Relaxed surfaces of V3B4 (Immm)

Miller indices refer to the conventional cell with roughly a = 3.0 Å, b = 3.0 Å, c = 13.2 Å. A slab's termination, or an adsorbate's site, needn't be the most stable one. Unless it was free, the lattice is the bulk crystal's, which may come from another functional.

A (123) slab (32 B and 24 V atoms), relaxed in r2SCAN with the first 21 atoms held:
56
Lattice="6.663 0 0 0.6359 6.8802 0 0 0 24.784" pbc="T T F"
B 2.696 3.974 10.616
B 4.018 6.715 10.754
V 4.705 3.137 11.064
V 6.027 5.692 11.144
V 6.714 1.368 11.225
B 1.373 4.67 11.535
B 2.06 0.531 11.672
B 6.714 3.578 11.904
B 1.373 6.319 12.042
V 2.06 2.741 12.352
V 3.382 5.297 12.432
V 4.069 0.972 12.513
B 5.391 4.274 12.823
B 6.078 0.135 12.96
B 4.069 3.182 13.192
B 5.391 5.923 13.33
V 6.078 2.345 13.64
V 0.737 4.901 13.72
V 1.424 0.576 13.801
B 2.746 3.878 14.111
B 4.069 6.619 14.249
V 0.102 0.052 7.457
V 1.349 2.602 7.541
B 2.693 5.869 7.73
B 3.358 1.812 7.855
B 2.097 0.651 7.957
B 1.39 4.864 8.003
V 3.296 3.928 8.527
V 5.335 2.123 8.699
B 6.607 5.417 8.75
V 4.632 6.524 8.663
B 0.706 1.314 9.112
B 5.321 4.378 9.231
B 6.026 0.213 9.456
V 0.69 3.542 9.746
V 2.003 6.096 9.883
V 2.693 1.769 9.965
B 4.028 5.063 10.238
B 4.711 0.913 10.395
B 1.409 2.813 14.47
B 2.734 5.526 14.624
V 3.441 1.958 14.898
V 4.758 4.481 14.969
V 5.431 0.175 15.131
B 6.785 3.493 15.523
B 1.427 6.2 15.631
B 5.457 2.417 15.854
B 6.779 5.14 16.027
V 0.835 1.555 16.12
V 2.159 4.072 16.191
V 3.469 6.66 16.343
B 4.064 3.055 16.789
B 5.34 5.736 16.774
B 2.767 1.921 16.992
B 4.023 4.727 17.079
V 4.746 1.043 17.308
